Relaxed crystal structures

Cu6SbAsS8 (P-42m), relaxed in r2SCAN:
{"group": "P-42m", "cell": {"a": 5.313, "c": 10.627}, "sites": [["As", "1a", 0, 0, 0], ["Sb", "1b", 0.5, 0.5, 0.5], ["Cu", "1c", 0, 0, 0.5], ["Cu", "1d", 0.5, 0.5, 0], ["Cu", "4m", 0, 0.5, 0.243], ["S", "4n", 0.248, 0.248, 0.1229], ["S", "4n", 0.7606, 0.7606, 0.6346]]}

Cu3SbS4 (Pmn21), relaxed in r2SCAN:
{"group": "Pmn2_1", "cell": {"a": 7.551, "b": 6.544, "c": 6.266}, "sites": [["Sb", "2a", 0, 0.8333, 0], ["Cu", "2a", 0, 0.1663, 0.5025], ["Cu", "4b", 0.2514, 0.3316, 0.0036], ["S", "2a", 0, 0.8323, 0.3881], ["S", "2a", 0, 0.1802, 0.8669], ["S", "4b", 0.2389, 0.3428, 0.3674]]}

Cu5SbSiS7 (P1), relaxed in r2SCAN:
{"group": "P1", "cell": {"a": 6.454, "b": 5.292, "c": 8.442, "alpha": 90.35, "beta": 97.42, "gamma": 65.77}, "sites": [["Cu", "1a", 0, 0, 0], ["Cu", "1a", 0.5655, 0.7007, 0.859], ["Si", "1a", 0.1477, 0.422, 0.7396], ["Cu", "1a", 0.7099, 0.1135, 0.591], ["Cu", "1a", 0.2838, 0.8442, 0.4537], ["Sb", "1a", 0.8518, 0.5734, 0.2926], ["Cu", "1a", 0.4146, 0.2968, 0.1507], ["S", "1a", 0.2858, 0.1111, 0.9304], ["S", "1a", 0.8696, 0.7861, 0.7976], ["S", "1a", 0.4155, 0.5078, 0.6597], ["S", "1a", 0.0073, 0.2296, 0.5452], ["S", "1a", 0.546, 0.985, 0.3689], ["S", "1a", 0.1485, 0.701, 0.2229], ["S", "1a", 0.7011, 0.3821, 0.0669]]}

Cu3AsS4 (R3m), relaxed in r2SCAN:
{"group": "R3m", "cell": {"a": 7.452, "c": 9.344}, "sites": [["As", "3a", 0, 0, 0.8], ["Cu", "9b", 0.4895, 0.5105, -0.0488], ["S", "3a", 0, 0, 0.1928], ["S", "9b", 0.8274, 0.1726, 0.8667]]}
